Relaxed structures from a DFT study of Ti on Au's site at the top of the slip by 1/6[11-2] on (111) in Au (Fm-3m)

They can include metastable forms and reference structures, such as a clean host or a free molecule. Learned potentials proposed many of the starting structures, and made any amorphous part.

A guest at one site (Au107Ti, net moment 1.1 μB), relaxed in r2SCAN with the slip held:
108
Lattice="8.7494 -5.0515 0 0 10.1029 0 0.802 0.4631 21.5242" pbc="T T T"
Au 5.834 -1.685 1.134
Au 8.75 -1.684 1.143
Au 1.459 0.842 1.147
Au 4.374 0.841 1.144
Au 7.291 0.842 1.134
Au 2.916 3.367 1.144
Au 5.83 3.366 1.138
Au 8.749 3.371 1.147
Au 1.458 5.895 1.134
Au 4.375 5.893 1.134
Au 7.294 5.891 1.147
Au 2.917 8.42 1.143
Au 8.751 -3.369 3.531
Au 4.374 -0.842 3.526
Au 7.292 -0.841 3.516
Au 2.915 1.683 3.532
Au 5.834 1.682 3.518
Au 8.747 1.686 3.518
Au 1.458 4.209 3.526
Au 4.373 4.212 3.518
Au 7.292 4.21 3.533
Au 2.918 6.735 3.516
Au 5.833 6.733 3.518
Au 1.458 9.263 3.531
Au 7.273 -2.516 5.892
Au 2.897 0.013 5.939
Au 5.825 0.003 5.907
Au 8.746 -0.005 5.905
Au 1.459 2.503 5.939
Au 4.393 2.536 5.894
Au 7.296 2.529 5.91
Au 2.915 5.043 5.907
Au 5.838 5.054 5.91
Au 1.458 7.557 5.892
Au 4.368 7.577 5.905
Au 8.776 5.067 5.951
Au 5.826 -1.684 8.294
Au 8.765 -1.718 8.285
Ti 1.469 0.848 8.298
Au 4.324 0.838 8.3
Au 7.286 0.846 8.29
Au 2.887 3.326 8.3
Au 5.833 3.368 8.295
Au 8.787 3.406 8.296
Au 1.455 5.887 8.294
Au 4.376 5.886 8.29
Au 7.343 5.906 8.296
Au 2.895 8.45 8.285
Au 6.631 -2.901 10.75
Au 2.247 -0.366 10.696
Au 8.096 -0.379 10.736
Au 0.806 2.129 10.696
Au 3.713 2.144 10.75
Au 6.636 2.147 10.745
Au 5.177 4.673 10.745
Au 8.098 4.675 10.745
Au 0.803 7.193 10.75
Au 3.719 7.201 10.736
Au 5.184 -0.382 10.753
Au 2.261 4.68 10.753
Au 5.178 -2.065 13.137
Au 8.093 -2.057 13.136
Au 0.808 0.467 13.128
Au 3.714 0.454 13.132
Au 6.636 0.466 13.136
Au 2.25 2.99 13.132
Au 5.17 2.985 13.126
Au 8.095 2.991 13.137
Au 0.801 5.517 13.137
Au 3.722 5.514 13.136
Au 6.638 5.515 13.137
Au 2.266 8.037 13.136
Au 8.094 -3.747 15.514
Au 3.717 -1.221 15.518
Au 6.63 -1.219 15.523
Au 2.262 1.306 15.512
Au 5.179 1.308 15.516
Au 8.094 1.304 15.522
Au 0.801 3.83 15.518
Au 3.723 3.831 15.516
Au 6.632 3.829 15.512
Au 2.26 6.351 15.523
Au 5.176 6.357 15.522
Au 0.802 8.883 15.514
Au 6.635 -2.903 17.9
Au 2.26 -0.377 17.895
Au 5.172 -0.376 17.901
Au 8.092 -0.38 17.903
Au 0.804 2.146 17.895
Au 3.717 2.146 17.896
Au 6.636 2.15 17.901
Au 2.26 4.667 17.901
Au 5.18 4.672 17.901
Au 8.094 4.673 17.895
Au 0.803 7.198 17.9
Au 3.717 7.197 17.903
Au 5.178 -2.06 20.281
Au 8.097 -2.068 20.282
Au 0.802 0.463 20.284
Au 3.716 0.465 20.288
Au 6.634 0.463 20.28
Au 2.26 2.986 20.288
Au 5.174 2.987 20.281
Au 8.093 2.991 20.283
Au 0.805 5.514 20.281
Au 3.718 5.514 20.28
Au 6.637 5.513 20.283
Au 2.258 8.046 20.282

A guest at one site (Au107Ti, net moment 1 μB), relaxed in r2SCAN with the slip held:
108
Lattice="8.7494 -5.0515 0 0 10.1029 0 0.802 0.4631 21.5242" pbc="T T T"
Au 5.835 -1.685 1.134
Au 8.748 -1.686 1.135
Au 1.46 0.843 1.149
Au 7.291 0.841 1.145
Au 8.752 3.367 1.137
Au 1.458 5.895 1.134
Au 4.374 5.893 1.145
Au 7.292 5.896 1.137
Au 2.914 8.419 1.135
Au 4.375 0.844 1.153
Au 2.918 3.367 1.153
Au 5.829 3.366 1.151
Au 8.757 -3.361 3.528
Au 4.374 -0.866 3.508
Au 7.281 -0.84 3.526
Au 8.741 1.69 3.526
Au 1.437 4.221 3.508
Au 7.311 4.221 3.507
Au 2.913 6.726 3.526
Au 5.834 6.725 3.526
Au 1.468 9.264 3.528
Au 2.942 1.698 3.566
Au 5.813 1.696 3.562
Au 4.375 4.186 3.562
Au 7.29 -2.523 5.901
Au 2.938 0.038 5.905
Au 5.808 0.04 5.904
Au 8.748 0.001 5.903
Au 1.502 2.525 5.905
Ti 4.378 2.528 5.909
Au 7.247 2.526 5.903
Au 2.939 5.01 5.904
Au 5.811 5.013 5.903
Au 8.75 5.052 5.902
Au 1.46 7.575 5.901
Au 4.375 7.576 5.903
Au 5.837 -1.672 8.286
Au 8.761 -1.687 8.287
Au 1.428 0.825 8.31
Au 7.311 0.829 8.309
Au 4.369 0.869 8.255
Au 2.937 3.349 8.255
Au 5.816 3.358 8.254
Au 8.745 3.356 8.282
Au 1.47 5.891 8.286
Au 4.373 5.917 8.309
Au 7.279 5.895 8.282
Au 2.919 8.431 8.287
Au 6.632 -2.905 10.742
Au 5.179 -0.376 10.74
Au 3.714 2.144 10.733
Au 6.634 2.15 10.741
Au 2.264 4.673 10.74
Au 5.179 4.67 10.741
Au 8.091 4.672 10.734
Au 0.8 7.196 10.742
Au 2.263 -0.382 10.753
Au 8.097 -0.385 10.752
Au 0.8 2.151 10.753
Au 3.715 7.205 10.752
Au 5.178 -2.065 13.141
Au 8.09 -2.064 13.143
Au 0.798 0.46 13.132
Au 3.721 0.465 13.131
Au 6.636 0.461 13.134
Au 2.263 2.99 13.131
Au 5.179 2.99 13.127
Au 8.095 2.989 13.134
Au 0.8 5.517 13.141
Au 3.718 5.516 13.134
Au 6.636 5.516 13.134
Au 2.258 8.038 13.143
Au 8.096 -3.747 15.522
Au 3.72 -1.221 15.516
Au 6.633 -1.221 15.524
Au 2.261 1.306 15.511
Au 5.177 1.308 15.513
Au 8.088 1.307 15.521
Au 0.803 3.832 15.516
Au 3.721 3.829 15.513
Au 6.634 3.83 15.513
Au 2.259 6.354 15.524
Au 5.176 6.351 15.521
Au 0.803 8.885 15.522
Au 6.634 -2.906 17.9
Au 2.261 -0.376 17.9
Au 5.175 -0.373 17.899
Au 8.095 -0.377 17.899
Au 0.805 2.146 17.9
Au 3.717 2.146 17.9
Au 6.633 2.149 17.907
Au 2.264 4.668 17.899
Au 5.177 4.67 17.907
Au 8.089 4.67 17.9
Au 0.8 7.198 17.9
Au 3.721 7.199 17.899
Au 5.176 -2.06 20.277
Au 8.093 -2.063 20.275
Au 0.799 0.462 20.279
Au 3.719 0.467 20.289
Au 6.635 0.464 20.286
Au 2.264 2.987 20.289
Au 5.176 2.988 20.289
Au 8.092 2.989 20.29
Au 0.803 5.513 20.277
Au 3.719 5.514 20.286
Au 6.634 5.514 20.29
Au 2.26 8.041 20.275

A guest at one site (Au107Ti, net moment 1 μB), relaxed in r2SCAN with the slip held:
108
Lattice="8.7494 -5.0515 0 0 10.1029 0 0.802 0.4631 21.5242" pbc="T T T"
Au 5.823 -1.682 1.144
Au 8.728 -1.672 1.126
Au 7.283 0.848 1.145
Au 5.853 3.379 1.125
Au 8.759 3.371 1.146
Au 1.454 5.884 1.144
Au 4.376 5.884 1.145
Au 7.299 5.9 1.146
Au 2.916 8.395 1.126
Au 1.483 0.856 1.181
Au 4.354 0.854 1.18
Au 2.917 3.344 1.18
Au 8.793 -3.368 3.522
Au 4.352 -0.803 3.521
Au 7.291 -0.842 3.52
Ti 2.916 1.684 3.523
Au 5.789 1.684 3.52
Au 8.75 1.684 3.521
Au 1.481 4.17 3.521
Au 4.353 4.171 3.52
Au 7.292 4.21 3.521
Au 2.916 6.735 3.52
Au 5.833 6.736 3.521
Au 1.48 9.299 3.522
Au 7.299 -2.532 5.897
Au 2.916 0.024 5.863
Au 5.854 -0.013 5.916
Au 8.759 -0.002 5.897
Au 1.479 2.514 5.863
Au 4.353 2.513 5.863
Au 7.284 2.519 5.896
Au 5.823 5.049 5.896
Au 8.729 5.04 5.919
Au 2.916 5.076 5.916
Au 1.456 7.587 5.897
Au 4.378 7.586 5.897
Au 5.832 -1.687 8.298
Au 8.748 -1.685 8.286
Au 1.464 0.845 8.282
Au 4.373 0.843 8.28
Au 7.291 0.843 8.296
Au 2.916 3.366 8.28
Au 5.835 3.369 8.284
Au 8.75 3.365 8.297
Au 1.455 5.894 8.298
Au 4.375 5.893 8.296
Au 7.29 5.895 8.297
Au 2.915 8.418 8.286
Au 2.258 -0.378 10.739
Au 5.176 -0.377 10.744
Au 8.094 -0.377 10.75
Au 0.802 2.145 10.739
Au 3.72 2.148 10.737
Au 6.636 2.147 10.745
Au 2.261 4.671 10.744
Au 5.177 4.674 10.745
Au 8.089 4.67 10.748
Au 3.721 7.198 10.75
Au 6.635 -2.904 10.753
Au 0.802 7.198 10.753
Au 5.175 -2.063 13.141
Au 8.094 -2.061 13.134
Au 0.803 0.464 13.131
Au 3.719 0.466 13.131
Au 6.63 0.464 13.139
Au 2.263 2.988 13.131
Au 5.176 2.988 13.131
Au 8.094 2.99 13.142
Au 0.801 5.513 13.141
Au 3.717 5.51 13.139
Au 6.637 5.514 13.142
Au 2.262 8.041 13.134
Au 8.096 -3.747 15.519
Au 3.717 -1.215 15.517
Au 6.637 -1.219 15.518
Au 2.259 1.304 15.518
Au 5.174 1.307 15.526
Au 8.092 1.304 15.518
Au 0.806 3.826 15.517
Au 3.719 3.828 15.526
Au 6.631 3.828 15.519
Au 2.262 6.357 15.518
Au 5.175 6.356 15.518
Au 0.803 8.885 15.519
Au 6.635 -2.905 17.893
Au 2.261 -0.375 17.908
Au 5.177 -0.378 17.905
Au 8.095 -0.381 17.895
Au 0.805 2.146 17.908
Au 3.718 2.146 17.908
Au 6.634 2.146 17.908
Au 2.261 4.672 17.905
Au 5.176 4.672 17.908
Au 8.09 4.671 17.896
Au 0.801 7.199 17.893
Au 3.718 7.201 17.895
Au 5.178 -2.064 20.277
Au 8.092 -2.065 20.278
Au 0.803 0.463 20.29
Au 3.719 0.465 20.296
Au 6.635 0.462 20.288
Au 2.262 2.989 20.296
Au 5.173 2.987 20.294
Au 8.096 2.988 20.28
Au 0.802 5.517 20.277
Au 3.718 5.515 20.288
Au 6.635 5.517 20.28
Au 2.258 8.04 20.278

A guest at one site (Au107Ti, net moment 1 μB), relaxed in r2SCAN with the slip held:
108
Lattice="8.7494 -5.0515 0 0 10.1029 0 0.802 0.4631 21.5242" pbc="T T T"
Au 5.833 -1.684 1.14
Au 8.772 -1.723 1.14
Ti 1.458 0.842 1.14
Au 4.331 0.842 1.139
Au 7.291 0.842 1.14
Au 2.895 3.329 1.139
Au 5.833 3.368 1.139
Au 8.772 3.406 1.14
Au 1.458 5.893 1.14
Au 4.374 5.894 1.14
Au 7.335 5.893 1.14
Au 2.894 8.458 1.14
Au 8.77 -3.38 3.481
Au 4.396 -0.854 3.534
Au 7.301 -0.843 3.516
Au 2.893 1.67 3.48
Au 5.825 1.677 3.514
Au 8.748 1.694 3.516
Au 1.459 4.234 3.534
Au 4.365 4.206 3.514
Au 7.271 4.198 3.536
Au 2.92 6.744 3.516
Au 5.841 6.729 3.516
Au 1.457 9.285 3.481
Au 7.291 -2.525 5.896
Au 2.916 0 5.889
Au 5.833 0.002 5.908
Au 8.746 0.002 5.906
Au 1.458 2.525 5.889
Au 4.375 2.526 5.895
Au 7.291 2.523 5.906
Au 2.918 5.051 5.908
Au 5.83 5.052 5.906
Au 8.753 5.054 5.893
Au 1.459 7.577 5.896
Au 4.375 7.574 5.906
Au 5.829 -1.683 8.297
Au 8.748 -1.684 8.287
Au 1.459 0.842 8.284
Au 4.372 0.843 8.287
Au 7.289 0.843 8.301
Au 2.916 3.365 8.287
Au 5.838 3.371 8.298
Au 8.753 3.368 8.287
Au 1.457 5.89 8.297
Au 4.375 5.891 8.301
Au 7.293 5.896 8.287
Au 2.916 8.418 8.287
Au 6.635 -2.904 10.746
Au 2.259 -0.376 10.74
Au 5.174 -0.375 10.748
Au 8.094 -0.382 10.748
Au 0.804 2.144 10.74
Au 3.717 2.146 10.742
Au 2.262 4.668 10.748
Au 8.093 4.672 10.741
Au 0.803 7.198 10.746
Au 3.717 7.201 10.748
Au 6.635 2.149 10.752
Au 5.179 4.672 10.752
Au 5.178 -2.06 13.135
Au 8.097 -2.067 13.135
Au 0.8 0.462 13.137
Au 3.717 0.465 13.143
Au 6.634 0.462 13.136
Au 2.261 2.986 13.143
Au 5.172 2.986 13.138
Au 8.094 2.991 13.138
Au 0.805 5.514 13.135
Au 3.717 5.514 13.136
Au 6.637 5.514 13.138
Au 2.259 8.046 13.135
Au 8.097 -3.748 15.526
Au 3.718 -1.22 15.522
Au 6.637 -1.223 15.514
Au 2.26 1.305 15.525
Au 5.176 1.304 15.527
Au 8.093 1.305 15.512
Au 0.803 3.83 15.522
Au 3.717 3.83 15.527
Au 6.632 3.829 15.515
Au 2.259 6.359 15.514
Au 5.177 6.356 15.512
Au 0.803 8.886 15.526
Au 6.634 -2.907 17.896
Au 2.261 -0.377 17.914
Au 5.177 -0.38 17.906
Au 8.093 -0.377 17.896
Au 0.804 2.147 17.914
Au 3.715 2.145 17.912
Au 6.638 2.146 17.898
Au 2.259 4.673 17.906
Au 5.177 4.675 17.898
Au 8.094 4.673 17.909
Au 0.799 7.198 17.896
Au 3.72 7.197 17.896
Au 5.167 -2.061 20.288
Au 8.072 -2.051 20.269
Au 0.826 0.477 20.324
Au 3.698 0.476 20.323
Au 6.627 0.469 20.287
Au 2.261 2.965 20.323
Au 5.197 3.001 20.268
Au 8.103 2.992 20.289
Au 0.798 5.505 20.288
Au 3.72 5.504 20.287
Au 6.643 5.521 20.289
Au 2.26 8.016 20.269

A guest at one site (Au107Ti, net moment 1 μB), relaxed in r2SCAN with the slip held:
108
Lattice="8.7494 -5.0515 0 0 10.1029 0 0.802 0.4631 21.5242" pbc="T T T"
Au 5.843 -1.686 1.134
Au 1.434 0.828 1.098
Au 4.367 0.835 1.132
Au 7.29 0.852 1.135
Au 2.906 3.365 1.132
Au 8.749 3.392 1.1
Au 1.461 5.903 1.134
Au 4.383 5.887 1.135
Au 7.312 5.881 1.1
Au 8.75 -1.659 1.153
Au 5.812 3.356 1.155
Au 2.938 8.408 1.153
Au 8.749 -3.37 3.507
Au 4.376 -0.84 3.525
Au 7.289 -0.841 3.525
Au 2.916 1.684 3.512
Au 5.833 1.681 3.523
Au 8.75 1.684 3.516
Au 1.461 4.21 3.525
Au 4.372 4.211 3.523
Au 7.294 4.211 3.51
Au 2.917 6.733 3.525
Au 5.833 6.736 3.516
Au 1.456 9.261 3.507
Au 7.292 -2.527 5.899
Au 2.914 0.002 5.895
Au 5.833 0 5.91
Au 8.75 -0.002 5.908
Au 1.458 2.522 5.895
Au 4.377 2.527 5.907
Au 7.292 2.526 5.896
Au 2.916 5.052 5.91
Au 5.834 5.051 5.896
Au 8.751 5.052 5.896
Au 1.457 7.578 5.899
Au 4.373 7.579 5.908
Au 5.831 -1.687 8.294
Au 8.75 -1.69 8.294
Au 1.462 0.844 8.291
Au 4.374 0.843 8.293
Au 7.292 0.841 8.295
Au 2.917 3.366 8.293
Au 5.837 3.37 8.292
Au 8.749 3.371 8.287
Au 1.454 5.893 8.294
Au 4.374 5.894 8.295
Au 7.293 5.891 8.287
Au 2.912 8.422 8.294
Au 6.64 -2.908 10.746
Au 5.177 -0.38 10.745
Au 8.097 -0.378 10.746
Au 3.714 2.144 10.748
Au 6.634 2.148 10.747
Au 2.26 4.673 10.745
Au 5.177 4.671 10.747
Au 8.089 4.67 10.749
Au 0.801 7.204 10.746
Au 3.721 7.202 10.746
Au 2.258 -0.377 10.753
Au 0.803 2.144 10.753
Au 5.179 -2.064 13.132
Au 8.094 -2.064 13.141
Au 0.801 0.462 13.144
Au 3.718 0.463 13.144
Au 6.635 0.463 13.13
Au 2.26 2.988 13.144
Au 5.174 2.987 13.133
Au 8.093 2.992 13.145
Au 0.802 5.517 13.132
Au 3.718 5.515 13.13
Au 6.638 5.513 13.145
Au 2.26 8.042 13.141
Au 8.095 -3.747 15.532
Au 3.718 -1.222 15.524
Au 6.635 -1.219 15.514
Au 2.257 1.303 15.53
Au 5.179 1.304 15.517
Au 8.091 1.305 15.515
Au 0.801 3.831 15.524
Au 3.719 3.834 15.517
Au 6.635 3.831 15.528
Au 2.262 6.355 15.514
Au 5.175 6.354 15.515
Au 0.803 8.884 15.532
Au 6.613 -2.893 17.887
Au 2.24 -0.366 17.94
Au 5.169 -0.373 17.905
Au 8.09 -0.388 17.906
Au 0.803 2.123 17.94
Au 6.645 2.15 17.908
Au 3.739 2.159 17.885
Au 2.262 4.663 17.905
Au 5.184 4.68 17.908
Au 8.117 4.686 17.942
Au 0.801 7.174 17.887
Au 3.709 7.2 17.906
Au 5.177 -2.063 20.282
Au 8.116 -2.103 20.282
Ti 0.802 0.463 20.282
Au 3.675 0.463 20.281
Au 6.635 0.462 20.282
Au 2.239 2.951 20.281
Au 5.177 2.989 20.282
Au 8.115 3.027 20.283
Au 0.802 5.515 20.282
Au 3.718 5.515 20.282
Au 6.679 5.514 20.283
Au 2.237 8.08 20.282
